Relaxed structures: F-43m BAs(110) on Imma Zn2SnO4(010) [spinel (110)]

3 cells of BAs(110) on 1 of Zn2SnO4(010), with [1-1-2] along [100]; the film is strained by +4.6% and +2.2% in the plane and −0.8% along its normal. The learned potential PET-MAD placed the film on the substrate, for up to three pairs of terminations. DFT then relaxed up to 6 Å on each side of the interface, with the rest of the substrate held and the rest of the film rigid, and the same atoms of each slab alone.

The interface (42 As, 42 B, 64 O, 16 Sn and 32 Zn atoms), relaxed in r2SCAN+rVV10:
196
Lattice="5.9844 0 0 0 8.6596 0 0 0 60.48" pbc="T T F"
O 1.538 4.571 6.797
O 4.448 4.571 6.795
O 1.453 8.418 6.795
O 4.529 8.416 6.797
Zn 1.496 6.496 7.034
Zn 4.489 6.494 7.032
Zn 2.992 0.754 7.226
Zn 0.001 3.574 7.227
Sn 0 0.033 8.187
Sn 2.994 4.294 8.187
O 2.993 6.356 8.345
O 0.001 6.633 8.346
O 5.983 2.065 8.372
O 2.991 2.263 8.373
O 1.391 0.06 9.834
O 4.593 0.06 9.833
O 1.601 4.268 9.833
O 4.385 4.269 9.834
Zn 1.496 2.165 9.887
Zn 4.488 2.165 9.887
Zn 0 5.482 9.921
Zn 2.993 7.506 9.92
O 5.983 2.042 11.313
O 2.991 2.287 11.314
Sn 0 0 11.393
Sn 2.992 4.33 11.393
O 2.992 6.368 11.498
O 0 6.622 11.498
Zn 2.992 1.222 12.952
Zn 0 3.108 12.952
O 1.593 4.335 12.952
O 4.391 4.335 12.952
Zn 1.496 6.495 12.952
Zn 4.488 6.495 12.952
O 1.399 8.654 12.952
O 4.585 8.654 12.952
O 2.992 6.368 14.405
O 0 6.622 14.405
Sn 0 0 14.511
Sn 2.992 4.33 14.511
O 0 2.038 14.616
O 2.992 2.292 14.616
O 1.399 0.006 16.07
O 4.585 0.006 16.07
Zn 1.496 2.165 16.07
Zn 4.488 2.165 16.07
O 1.593 4.324 16.07
O 4.391 4.324 16.07
Zn 0 5.552 16.07
Zn 2.992 7.438 16.07
O 0 2.038 17.523
O 2.992 2.292 17.523
Sn 0 0 17.629
Sn 2.992 4.33 17.629
O 2.992 6.368 17.734
O 0 6.622 17.734
Zn 2.992 1.222 19.188
Zn 0 3.108 19.188
O 1.593 4.335 19.188
O 4.391 4.335 19.188
Zn 1.496 6.495 19.188
Zn 4.488 6.495 19.188
O 1.399 8.654 19.188
O 4.585 8.654 19.188
O 2.992 6.368 20.641
O 0 6.622 20.641
Sn 0 0 20.747
Sn 2.992 4.33 20.747
O 0 2.038 20.852
O 2.992 2.292 20.852
O 1.399 0.006 22.306
O 4.585 0.006 22.306
Zn 1.496 2.165 22.306
Zn 4.488 2.165 22.306
O 1.593 4.324 22.306
O 4.391 4.324 22.306
Zn 0 5.552 22.306
Zn 2.992 7.438 22.306
O 0 2.038 23.759
O 2.992 2.292 23.759
Sn 0 0 23.865
Sn 2.992 4.33 23.865
O 2.992 6.368 23.97
O 0 6.622 23.97
O 1.401 0.02 25.42
O 4.582 0.018 25.398
Zn 3.001 1.231 25.425
Zn 5.975 3.106 25.422
O 1.605 4.31 25.438
O 4.386 4.332 25.427
Zn 1.486 6.477 25.424
Zn 4.452 6.516 25.421
O 5.947 6.641 26.766
O 2.969 6.326 26.918
Sn 5.978 0.038 26.951
Sn 3.012 4.283 27
O 5.93 2.093 27.131
O 3.052 2.246 27.118
Zn 0.034 5.332 28.293
O 1.366 0.229 28.517
Zn 1.504 2.144 28.536
O 1.634 4.099 28.541
O 4.594 8.642 28.464
Zn 4.47 2.083 28.62
O 4.342 4.317 28.606
Zn 2.781 7.463 28.556
O 1.039 6.546 29.335
Sn 5.931 8.135 30.005
O 2.941 2.335 30.237
Sn 2.928 4.497 30.248
O 5.826 1.631 30.409
O 3.922 7.36 30.539
B 5.404 2.123 31.689
B 3.362 7.896 31.694
As 3.412 1.481 31.849
As 5.367 4.301 31.763
B 1.344 5.142 31.899
As 1.358 7.246 32
As 0.388 1.457 33.476
B 2.341 2.219 33.476
As 2.37 4.36 33.538
B 4.399 5.061 33.492
As 4.375 7.235 33.508
B 0.372 7.987 33.617
As 3.38 1.463 35.163
B 5.366 2.202 35.162
As 5.37 4.351 35.187
B 1.366 5.087 35.213
As 1.384 7.234 35.237
B 3.363 7.965 35.184
As 0.384 1.466 36.865
B 2.369 2.198 36.866
As 2.378 4.352 36.865
B 4.363 5.085 36.866
As 4.373 7.239 36.865
B 0.374 7.971 36.866
As 3.376 1.466 38.543
B 5.361 2.198 38.544
As 5.371 4.352 38.543
B 1.371 5.085 38.544
As 1.381 7.239 38.543
B 3.366 7.971 38.544
As 0.384 1.466 40.22
B 2.369 2.198 40.221
As 2.378 4.352 40.22
B 4.363 5.085 40.221
As 4.373 7.239 40.22
B 0.374 7.971 40.221
As 3.376 1.466 41.898
B 5.361 2.198 41.898
As 5.371 4.352 41.898
B 1.371 5.085 41.898
As 1.381 7.239 41.898
B 3.366 7.971 41.898
As 0.384 1.466 43.575
B 2.369 2.198 43.576
As 2.378 4.352 43.575
B 4.363 5.085 43.576
As 4.373 7.239 43.575
B 0.374 7.971 43.576
As 3.376 1.466 45.253
B 5.361 2.198 45.253
As 5.371 4.352 45.253
B 1.371 5.085 45.253
As 1.381 7.239 45.253
B 3.366 7.971 45.253
As 0.384 1.466 46.93
B 2.369 2.198 46.931
As 2.378 4.352 46.93
B 4.363 5.085 46.931
As 4.373 7.239 46.93
B 0.374 7.971 46.931
As 3.376 1.466 48.608
B 5.361 2.198 48.608
As 5.371 4.352 48.608
B 1.371 5.085 48.608
As 1.381 7.239 48.608
B 3.366 7.971 48.608
As 0.375 1.473 50.282
B 2.362 2.204 50.279
As 2.37 4.359 50.282
B 4.357 5.09 50.279
As 4.365 7.246 50.282
B 0.367 7.977 50.279
As 3.417 1.439 51.971
B 5.364 2.202 51.967
As 5.412 4.325 51.971
B 1.375 5.089 51.967
As 1.422 7.212 51.971
B 3.37 7.975 51.967
B 2.157 2.345 53.229
B 4.152 5.232 53.229
B 0.163 8.118 53.229
As 0.354 1.474 53.718
As 2.349 4.361 53.718
As 4.343 7.247 53.718

The strained slab of F-43m BAs(110) alone (42 As and 42 B atoms), relaxed in r2SCAN+rVV10:
84
Lattice="5.9844 0 0 0 8.6596 0 0 0 35.84" pbc="T T F"
As 3.341 1.477 6.933
As 5.335 4.364 6.933
As 1.346 7.251 6.933
B 5.142 2.351 7.445
B 1.153 5.237 7.446
B 3.148 8.123 7.444
As 0.425 1.438 8.695
B 2.376 2.201 8.696
As 2.42 4.324 8.695
B 4.371 5.087 8.696
As 4.415 7.211 8.694
B 0.382 7.974 8.696
As 3.377 1.474 10.37
B 5.356 2.211 10.378
As 5.372 4.36 10.37
B 1.367 5.098 10.379
As 1.383 7.247 10.37
B 3.362 7.984 10.378
As 0.388 1.472 12.048
B 2.373 2.205 12.049
As 2.383 4.359 12.048
B 4.368 5.092 12.049
As 4.378 7.245 12.048
B 0.379 7.978 12.049
As 3.381 1.472 13.725
B 5.366 2.205 13.726
As 5.375 4.359 13.725
B 1.376 5.092 13.726
As 1.386 7.245 13.725
B 3.371 7.978 13.726
As 0.388 1.472 15.403
B 2.373 2.205 15.403
As 2.383 4.359 15.403
B 4.368 5.092 15.403
As 4.378 7.245 15.403
B 0.379 7.978 15.403
As 3.381 1.472 17.08
B 5.366 2.205 17.081
As 5.375 4.359 17.08
B 1.376 5.092 17.081
As 1.386 7.245 17.08
B 3.371 7.978 17.081
As 0.388 1.472 18.758
B 2.373 2.205 18.758
As 2.383 4.359 18.758
B 4.368 5.092 18.758
As 4.378 7.245 18.758
B 0.379 7.978 18.758
As 3.381 1.472 20.435
B 5.366 2.205 20.436
As 5.375 4.359 20.435
B 1.376 5.092 20.436
As 1.386 7.245 20.435
B 3.371 7.978 20.436
As 0.388 1.472 22.113
B 2.373 2.205 22.113
As 2.383 4.359 22.113
B 4.368 5.092 22.113
As 4.378 7.245 22.113
B 0.379 7.978 22.113
As 3.381 1.472 23.79
B 5.366 2.205 23.791
As 5.375 4.359 23.79
B 1.376 5.092 23.791
As 1.386 7.245 23.79
B 3.371 7.978 23.791
As 0.38 1.48 25.464
B 2.367 2.211 25.461
As 2.375 4.366 25.464
B 4.362 5.097 25.461
As 4.37 7.253 25.464
B 0.372 7.984 25.461
B 5.369 2.209 27.15
B 1.38 5.096 27.15
B 3.374 7.982 27.15
As 3.421 1.445 27.153
As 5.416 4.332 27.153
As 1.427 7.218 27.153
B 2.162 2.352 28.411
B 4.157 5.239 28.411
B 0.167 8.125 28.411
As 0.358 1.481 28.901
As 2.353 4.367 28.901
As 4.348 7.254 28.901

The interface (42 As, 42 B, 64 O, 16 Sn and 32 Zn atoms), relaxed in r2SCAN+rVV10:
196
Lattice="5.9844 0 0 0 8.6596 0 0 0 60.48" pbc="T T F"
O 0.005 2.157 6.673
O 2.995 2.173 6.668
O 2.994 6.004 6.763
O 0.005 6.984 6.766
Sn 0.003 0.271 6.91
Sn 2.993 4.059 6.909
Zn 1.502 6.497 8.149
Zn 4.493 6.492 8.147
O 1.439 0.024 8.386
O 4.549 0.022 8.383
Zn 2.995 1.258 8.402
Zn 0.001 3.07 8.405
O 1.557 4.306 8.384
O 4.429 4.306 8.385
O 2.991 6.412 9.701
O 5.983 6.577 9.701
Sn 2.993 4.396 9.925
Sn 0 8.593 9.925
O 0 1.984 10.04
O 2.993 2.345 10.037
Zn 0.001 5.582 11.425
Zn 2.993 7.408 11.425
Zn 1.499 2.163 11.455
Zn 4.491 2.166 11.456
O 1.59 4.351 11.465
O 4.395 4.352 11.466
O 1.402 8.638 11.465
O 4.583 8.639 11.465
O 0 2.038 12.908
O 2.992 2.292 12.908
Sn 0 0 13.013
Sn 2.992 4.33 13.013
O 2.992 6.368 13.119
O 0 6.622 13.119
Zn 2.992 1.222 14.572
Zn 0 3.108 14.572
O 1.593 4.335 14.572
O 4.391 4.335 14.572
Zn 1.496 6.495 14.572
Zn 4.488 6.495 14.572
O 1.399 8.654 14.572
O 4.585 8.654 14.572
O 2.992 6.368 16.026
O 0 6.622 16.026
Sn 0 0 16.131
Sn 2.992 4.33 16.131
O 0 2.038 16.237
O 2.992 2.292 16.237
O 1.399 0.006 17.69
O 4.585 0.006 17.69
Zn 1.496 2.165 17.69
Zn 4.488 2.165 17.69
O 1.593 4.324 17.69
O 4.391 4.324 17.69
Zn 0 5.552 17.69
Zn 2.992 7.438 17.69
O 0 2.038 19.144
O 2.992 2.292 19.144
Sn 0 0 19.249
Sn 2.992 4.33 19.249
O 2.992 6.368 19.355
O 0 6.622 19.355
Zn 2.992 1.222 20.808
Zn 0 3.108 20.808
O 1.593 4.335 20.808
O 4.391 4.335 20.808
Zn 1.496 6.495 20.808
Zn 4.488 6.495 20.808
O 1.399 8.654 20.808
O 4.585 8.654 20.808
O 2.992 6.368 22.262
O 0 6.622 22.262
Sn 0 0 22.367
Sn 2.992 4.33 22.367
O 0 2.038 22.473
O 2.992 2.292 22.473
O 1.399 0.006 23.926
O 4.585 0.006 23.926
Zn 1.496 2.165 23.926
Zn 4.488 2.165 23.926
O 1.593 4.324 23.926
O 4.391 4.324 23.926
Zn 0 5.552 23.926
Zn 2.992 7.438 23.926
O 3.007 2.313 25.312
O 5.981 2.006 25.379
Sn 2.998 4.357 25.474
Sn 5.97 8.631 25.497
O 3.017 6.394 25.61
O 5.973 6.598 25.619
Zn 3.022 1.127 26.833
O 1.534 4.369 26.902
Zn 5.947 3.152 26.975
O 4.311 4.301 27.125
Zn 1.508 6.498 27.051
Zn 4.516 6.465 27.115
O 1.397 8.645 27.056
O 4.598 8.614 27.084
O 2.596 2.165 28.409
O 3.053 6.211 28.518
O 5.618 2.065 28.615
Sn 2.758 4.15 28.599
O 0.092 6.842 28.565
Sn 0.058 0.161 28.667
O 1.068 4.463 29.56
Zn 3.311 1.423 29.966
Zn 5.91 3.071 30.218
Zn 2.894 7.112 30.194
Zn 0.145 5.921 30.283
O 4.573 8.653 30.347
O 1.701 0.125 30.462
O 3.847 3.309 30.524
B 1.267 0.482 31.83
B 3.259 3.571 31.817
As 1.284 2.623 32.045
As 3.268 5.682 32.053
B 5.264 6.305 32.062
As 5.324 8.355 32.09
B 4.22 0.589 33.578
As 4.269 2.738 33.56
As 2.272 8.439 33.591
B 0.281 3.412 33.673
As 0.311 5.563 33.669
B 2.272 6.323 33.708
B 1.273 0.555 35.275
As 1.281 2.696 35.321
B 3.264 3.428 35.283
As 3.284 5.578 35.331
B 5.266 6.301 35.312
As 5.272 8.469 35.279
B 4.264 0.543 36.976
As 4.274 2.696 36.975
B 0.274 3.429 36.976
As 0.284 5.583 36.975
B 2.269 6.316 36.976
As 2.279 8.47 36.975
B 1.272 0.543 38.653
As 1.282 2.696 38.653
B 3.266 3.429 38.653
As 3.276 5.583 38.653
B 5.261 6.316 38.653
As 5.271 8.47 38.653
B 4.264 0.543 40.331
As 4.274 2.696 40.33
B 0.274 3.429 40.331
As 0.284 5.583 40.33
B 2.269 6.316 40.331
As 2.279 8.47 40.33
B 1.272 0.543 42.008
As 1.282 2.696 42.008
B 3.266 3.429 42.008
As 3.276 5.583 42.008
B 5.261 6.316 42.008
As 5.271 8.47 42.008
B 4.264 0.543 43.686
As 4.274 2.696 43.685
B 0.274 3.429 43.686
As 0.284 5.583 43.685
B 2.269 6.316 43.686
As 2.279 8.47 43.685
B 1.272 0.543 45.363
As 1.282 2.696 45.363
B 3.266 3.429 45.363
As 3.276 5.583 45.363
B 5.261 6.316 45.363
As 5.271 8.47 45.363
B 4.264 0.543 47.041
As 4.274 2.696 47.04
B 0.274 3.429 47.041
As 0.284 5.583 47.04
B 2.269 6.316 47.041
As 2.279 8.47 47.04
B 1.272 0.543 48.718
As 1.282 2.696 48.717
B 3.266 3.429 48.718
As 3.276 5.583 48.717
B 5.261 6.316 48.718
As 5.271 8.47 48.717
B 4.257 0.548 50.388
As 4.265 2.704 50.391
B 0.268 3.435 50.388
As 0.276 5.59 50.391
B 2.263 6.321 50.388
As 2.271 8.477 50.391
B 1.275 0.547 52.077
As 1.322 2.67 52.08
B 3.27 3.433 52.077
As 3.317 5.556 52.08
B 5.265 6.32 52.077
As 5.312 8.443 52.08
B 4.053 0.69 53.339
B 0.063 3.576 53.339
B 2.058 6.463 53.339
As 4.244 2.705 53.828
As 0.254 5.592 53.828
As 2.249 8.478 53.828
